Relaxed structures from a DFT study of gaseous Y(MeCp)2; name: bis(methylcyclopentadienyl)yttrium

They can include metastable forms and fragments. An ion may have rearranged or come apart. Learned potentials proposed many of the starting structures.

The neutral form of Y(MeCp)2 (12 C, 14 H and 1 Y atoms, doublet), relaxed in ωB97X-D3(BJ):
27
pbc="F F F"
Y -0.268 0.865 -1.056
C 1.53 -1.007 -0.805
C 0.295 -1.697 -0.932
C -0.335 -2.599 0.095
C -0.188 -1.458 -2.245
C 0.751 -0.64 -2.928
C 1.815 -0.361 -2.037
H 2.164 -1.003 0.083
H -0.009 -3.642 -0.054
H -1.434 -2.584 0.029
H -0.051 -2.309 1.118
H -1.108 -1.868 -2.665
H 0.669 -0.293 -3.959
H 2.703 0.232 -2.259
C -0.134 2.496 0.979
C -0.139 1.194 1.546
C 0.961 0.58 2.37
C -1.41 0.622 1.275
C -2.19 1.57 0.561
C -1.399 2.729 0.377
H 0.693 3.205 1.032
H 0.865 0.88 3.427
H 0.927 -0.519 2.336
H 1.955 0.903 2.024
H -1.738 -0.37 1.592
H -3.219 1.431 0.226
H -1.708 3.643 -0.132

The cation of Y(MeCp)2 (12 C, 14 H and 1 Y atoms, charge +1, singlet), relaxed in ωB97X-D3(BJ):
27
pbc="F F F"
Y 0.627 -0.006 0.885
C 2.068 -1.638 -0.438
C 1.169 -1.071 -1.382
C 0.162 -1.818 -2.213
C 1.482 0.316 -1.479
C 2.588 0.591 -0.627
C 2.948 -0.616 0.024
H 2.112 -2.694 -0.163
H 0.62 -2.111 -3.171
H -0.174 -2.738 -1.713
H -0.718 -1.201 -2.445
H 0.995 1.028 -2.149
H 3.09 1.556 -0.517
H 3.784 -0.75 0.715
C -1.407 0.609 2.296
C -1.551 1.318 1.069
C -1.56 2.814 0.897
C -1.725 0.351 0.042
C -1.711 -0.946 0.633
C -1.521 -0.785 2.027
H -1.297 1.064 3.284
H -1.196 3.115 -0.097
H -0.954 3.321 1.664
H -2.588 3.196 0.995
H -1.886 0.572 -1.014
H -1.859 -1.891 0.108
H -1.496 -1.586 2.769

The anion of Y(MeCp)2 (12 C, 14 H and 1 Y atoms, charge -1, singlet), relaxed in ωB97X-D3(BJ):
27
pbc="F F F"
Y -0.7 0.463 -1.046
C 1.445 -0.998 -0.471
C 0.426 -1.93 -0.791
C -0.196 -2.935 0.142
C 0.144 -1.788 -2.177
C 0.977 -0.768 -2.699
C 1.78 -0.272 -1.642
H 1.885 -0.859 0.519
H 0.312 -3.914 0.075
H -1.26 -3.092 -0.098
H -0.135 -2.601 1.189
H -0.6 -2.359 -2.732
H 0.969 -0.393 -3.723
H 2.515 0.531 -1.714
C -1.204 2.478 0.611
C -0.143 1.746 1.21
C 1.259 2.245 1.443
C -0.671 0.491 1.61
C -2.04 0.439 1.247
C -2.37 1.673 0.633
H -1.12 3.48 0.19
H 1.33 2.818 2.386
H 1.976 1.411 1.507
H 1.584 2.904 0.623
H -0.108 -0.302 2.105
H -2.716 -0.403 1.399
H -3.338 1.936 0.206
